Relaxed structures from a DFT study of N on O's site next to O on N's site in Si2N2O (Cmc21)

They can include metastable forms, forms that only their symmetry keeps from distorting, and reference structures, such as a clean host or a free molecule. Many lattices were held, and may come from another functional. Learned potentials proposed many of the starting structures, and made any amorphous part.

A supercell with the defect (32 N, 16 O and 32 Si atoms), relaxed in r2SCAN:
80
Lattice="8.8847 5.501 0 4.4423 -8.2515 4.8559 4.4423 2.7505 -9.7118" pbc="T T T"
Si 7.328 -0.831 -7.294
Si 6.009 1.915 -7.285
Si 11.769 1.932 -7.264
Si 10.426 4.674 -7.288
O 4.439 1.593 -7.026
O 8.867 4.334 -6.992
N 6.941 0.677 -6.532
N 10.828 0.698 -6.541
N 6.37 3.429 -6.531
N 11.371 3.428 -6.547
N 15.289 3.423 -6.533
N 10.831 6.174 -6.537
Si 6.027 -1.925 -4.867
Si 11.74 -1.918 -4.851
Si 7.308 0.827 -4.86
Si 10.45 0.836 -4.853
Si 16.19 0.817 -4.861
Si 6.013 3.576 -4.855
Si 11.761 3.576 -4.863
Si 10.471 6.321 -4.862
O 8.877 -4.353 -4.605
O 13.302 -1.543 -4.611
O 8.879 1.177 -4.618
O 13.335 3.903 -4.638
N 6.388 -3.433 -4.1
N 11.387 -3.437 -4.104
N 6.946 -0.684 -4.097
N 10.801 -0.681 -4.109
N 15.819 -0.697 -4.104
N 6.37 2.06 -4.1
N 11.398 2.066 -4.107
N 10.842 4.815 -4.104
Si 6.026 -3.58 -2.43
Si 11.743 -3.581 -2.424
Si 7.325 -0.816 -2.425
Si 10.461 -0.812 -2.419
Si 16.2 -0.837 -2.434
Si 5.995 1.913 -2.427
Si 11.759 1.923 -2.421
Si 10.455 4.67 -2.429
O 8.889 -1.155 -2.175
O 4.426 1.583 -2.179
O 13.34 1.621 -2.171
O 8.882 4.339 -2.186
N 6.945 -4.823 -1.674
N 6.411 -2.067 -1.656
N 11.386 -2.068 -1.68
N 1.926 0.686 -1.677
N 6.907 0.666 -1.654
N 10.844 0.686 -1.674
N 6.372 3.424 -1.673
N 11.4 3.443 -1.676
Si 7.319 -4.675 -0.003
Si 5.974 -1.95 -0.017
Si 2.878 -1.922 0.002
Si 11.774 -1.928 -0.007
Si 1.565 0.822 0
Si 10.438 0.846 0.022
Si 7.38 0.964 -0.022
Si 5.977 3.579 -0.002
O 13.348 -1.618 0.235
O 4.454 -1.511 0.249
O 8.883 -4.332 0.257
N 8.893 1.178 0.42
N 11.392 -3.443 0.75
N 10.897 -0.681 0.749
N 6.26 2.038 0.735
N 11.494 2.056 0.735
N 6.941 -6.179 0.752
N 6.392 -3.414 0.76
N 1.938 -0.688 0.754
O 6.868 -0.695 0.781
Si 7.302 -6.329 2.429
Si 6.017 -3.576 2.44
Si 11.75 -3.586 2.427
Si 10.475 -0.822 2.392
O 8.883 -1.182 2.576
O 4.457 -3.899 2.719
N 6.948 -4.814 3.18
N 11.365 -2.078 3.183

A supercell with the defect (32 N, 16 O and 32 Si atoms), relaxed in HSE06:
80
Lattice="8.8847 5.501 0 4.4423 -8.2515 4.8559 4.4423 2.7505 -9.7118" pbc="T T T"
Si 7.325 -0.829 -7.293
Si 6.01 1.917 -7.284
Si 11.769 1.934 -7.264
Si 10.429 4.677 -7.286
O 4.438 1.612 -7.039
O 8.867 4.351 -7.005
N 6.928 0.673 -6.527
N 10.84 0.695 -6.536
N 6.381 3.425 -6.526
N 11.361 3.425 -6.543
N 15.299 3.42 -6.529
N 10.843 6.171 -6.532
Si 6.029 -1.927 -4.866
Si 7.306 0.825 -4.859
Si 10.452 0.834 -4.852
Si 16.188 0.816 -4.859
Si 6.014 3.573 -4.853
Si 11.759 3.574 -4.862
Si 10.473 6.319 -4.86
Si 11.738 -1.92 -4.85
O 8.877 -4.372 -4.616
O 13.302 -1.562 -4.621
O 8.879 1.157 -4.63
O 13.335 3.883 -4.648
N 6.401 -3.429 -4.095
N 11.374 -3.433 -4.099
N 6.933 -0.68 -4.093
N 10.815 -0.677 -4.104
N 15.806 -0.692 -4.099
N 6.383 2.063 -4.095
N 11.385 2.07 -4.102
N 10.854 4.818 -4.099
Si 6.028 -3.577 -2.429
Si 11.74 -3.579 -2.423
Si 7.323 -0.814 -2.424
Si 10.464 -0.81 -2.418
Si 16.196 -0.834 -2.433
Si 5.998 1.916 -2.425
Si 11.757 1.926 -2.42
Si 10.457 4.673 -2.428
O 8.888 -1.135 -2.19
O 4.426 1.602 -2.192
O 13.34 1.642 -2.184
O 8.882 4.358 -2.199
N 6.933 -4.825 -1.669
N 6.424 -2.07 -1.65
N 11.374 -2.072 -1.675
N 1.938 0.682 -1.672
N 10.857 0.682 -1.669
N 6.385 3.42 -1.667
N 11.388 3.44 -1.671
N 6.895 0.663 -1.649
Si 7.316 -4.677 -0.001
Si 5.978 -1.953 -0.015
Si 2.876 -1.923 0.003
Si 11.771 -1.931 -0.005
Si 1.567 0.821 0.002
Si 10.442 0.842 0.024
Si 7.378 0.96 -0.021
Si 5.98 3.577 0
O 8.882 -4.352 0.247
O 13.347 -1.639 0.224
O 4.455 -1.528 0.239
N 8.893 1.153 0.41
N 6.273 2.042 0.741
N 11.483 2.06 0.74
N 6.928 -6.175 0.757
N 6.402 -3.411 0.765
N 11.379 -3.439 0.755
N 1.95 -0.684 0.759
O 6.858 -0.693 0.786
N 10.911 -0.678 0.755
Si 7.3 -6.327 2.43
Si 6.019 -3.574 2.442
Si 11.747 -3.583 2.428
Si 10.476 -0.82 2.393
O 8.883 -1.167 2.568
O 4.456 -3.879 2.708
N 6.935 -4.818 3.185
N 11.353 -2.081 3.188

A supercell with the defect (32 N, 16 O and 32 Si atoms), relaxed in PBEsol:
80
Lattice="8.8847 5.501 0 4.4423 -8.2515 4.8559 4.4423 2.7505 -9.7118" pbc="T T T"
Si 7.333 -0.838 -7.299
Si 6.003 1.908 -7.288
Si 11.773 1.93 -7.27
Si 10.42 4.669 -7.291
O 4.439 1.555 -7.002
O 8.866 4.295 -6.971
N 10.81 0.704 -6.551
N 11.387 3.433 -6.554
N 6.959 0.679 -6.543
N 6.351 3.432 -6.541
N 15.274 3.424 -6.542
N 10.812 6.179 -6.546
Si 6.024 -1.92 -4.87
Si 11.747 -1.911 -4.853
Si 7.314 0.833 -4.864
Si 10.446 0.844 -4.857
Si 16.194 0.822 -4.864
Si 6.009 3.581 -4.858
Si 11.768 3.583 -4.866
Si 10.468 6.328 -4.865
O 8.876 -4.316 -4.584
O 13.304 -1.505 -4.589
O 8.88 1.216 -4.598
O 13.337 3.943 -4.618
N 6.368 -3.437 -4.11
N 11.404 -3.44 -4.113
N 6.967 -0.687 -4.107
N 10.783 -0.682 -4.118
N 15.838 -0.702 -4.114
N 6.353 2.056 -4.11
N 11.418 2.064 -4.116
N 10.825 4.813 -4.112
Si 6.019 -3.587 -2.433
Si 11.749 -3.587 -2.428
Si 7.332 -0.823 -2.428
Si 10.456 -0.818 -2.422
Si 16.205 -0.842 -2.437
Si 5.993 1.906 -2.429
Si 11.761 1.918 -2.423
Si 10.45 4.666 -2.432
O 8.89 -1.198 -2.151
O 4.428 1.543 -2.158
O 8.883 4.303 -2.165
O 13.338 1.582 -2.147
N 6.964 -4.819 -1.684
N 6.392 -2.064 -1.668
N 11.408 -2.063 -1.692
N 1.908 0.691 -1.686
N 6.93 0.669 -1.662
N 10.816 0.693 -1.682
N 6.356 3.425 -1.681
N 11.417 3.448 -1.685
Si 7.326 -4.668 -0.007
Si 2.88 -1.918 -0.001
Si 5.964 -1.945 -0.022
Si 11.782 -1.924 -0.012
Si 1.56 0.829 -0.003
Si 10.427 0.852 0.022
Si 7.384 0.967 -0.019
Si 5.973 3.582 -0.004
O 8.885 -4.294 0.279
O 13.35 -1.579 0.261
O 4.45 -1.476 0.269
N 8.891 1.207 0.467
N 6.962 -6.18 0.744
N 11.412 -3.446 0.739
N 1.918 -0.691 0.744
N 10.88 -0.684 0.735
N 6.237 2.031 0.725
N 11.512 2.05 0.724
N 6.377 -3.416 0.751
O 6.878 -0.691 0.768
Si 7.309 -6.335 2.427
Si 6.013 -3.581 2.437
Si 11.755 -3.592 2.423
Si 10.47 -0.827 2.385
O 8.883 -1.219 2.588
O 4.457 -3.935 2.737
N 6.969 -4.81 3.171
N 11.38 -2.076 3.174

A supercell with the defect (32 N, 16 O and 32 Si atoms), relaxed in RPBE:
80
Lattice="8.8847 5.501 0 4.4423 -8.2515 4.8559 4.4423 2.7505 -9.7118" pbc="T T T"
Si 7.342 -0.847 -7.3
Si 5.997 1.898 -7.289
Si 11.776 1.92 -7.267
Si 10.413 4.66 -7.294
O 4.439 1.503 -6.985
O 8.866 4.244 -6.959
N 6.987 0.684 -6.551
N 10.785 0.705 -6.558
N 6.324 3.437 -6.55
N 11.409 3.437 -6.562
N 10.784 6.183 -6.555
N 15.252 3.429 -6.55
Si 6.018 -1.91 -4.871
Si 11.753 -1.903 -4.854
Si 7.321 0.843 -4.864
Si 16.199 0.831 -4.865
Si 10.44 0.851 -4.856
Si 6.002 3.59 -4.859
Si 11.773 3.592 -4.867
Si 10.459 6.336 -4.866
O 8.876 -4.266 -4.568
O 13.303 -1.457 -4.571
O 8.881 1.267 -4.58
O 13.336 3.997 -4.602
N 11.428 -3.445 -4.122
N 6.994 -0.691 -4.114
N 10.757 -0.689 -4.125
N 15.862 -0.705 -4.122
N 6.328 2.052 -4.119
N 11.445 2.058 -4.125
N 15.225 2.059 -4.119
N 10.796 4.807 -4.121
Si 6.013 -3.597 -2.435
Si 11.754 -3.596 -2.429
Si 16.211 -0.853 -2.438
Si 7.339 -0.833 -2.428
Si 10.45 -0.827 -2.422
Si 5.985 1.896 -2.431
Si 11.768 1.908 -2.425
Si 10.443 4.656 -2.433
O 8.89 -1.247 -2.129
O 4.428 1.487 -2.143
O 13.338 1.525 -2.132
O 8.882 4.251 -2.148
N 6.991 -4.815 -1.693
N 6.365 -2.06 -1.677
N 11.435 -2.059 -1.7
N 1.881 0.694 -1.695
N 6.958 0.675 -1.671
N 10.79 0.698 -1.692
N 6.328 3.43 -1.691
N 11.444 3.451 -1.694
Si 7.332 -4.66 -0.008
Si 2.887 -1.91 -0.002
Si 5.957 -1.938 -0.023
Si 11.785 -1.913 -0.012
Si 1.553 0.837 -0.004
Si 10.418 0.866 0.02
Si 7.397 0.99 -0.024
Si 5.966 3.592 -0.005
O 8.885 -4.244 0.295
O 13.348 -1.523 0.279
O 4.451 -1.431 0.284
N 8.895 1.28 0.474
N 6.988 -6.187 0.734
N 11.438 -3.451 0.73
N 6.351 -3.423 0.743
N 1.894 -0.697 0.735
N 10.846 -0.688 0.725
N 6.215 2.029 0.716
N 11.54 2.045 0.715
O 6.907 -0.698 0.76
Si 7.315 -6.346 2.425
Si 6.008 -3.593 2.436
Si 11.76 -3.602 2.422
Si 10.464 -0.834 2.385
O 8.882 -1.26 2.608
O 4.459 -3.989 2.753
N 6.997 -4.807 3.162
N 11.405 -2.072 3.165
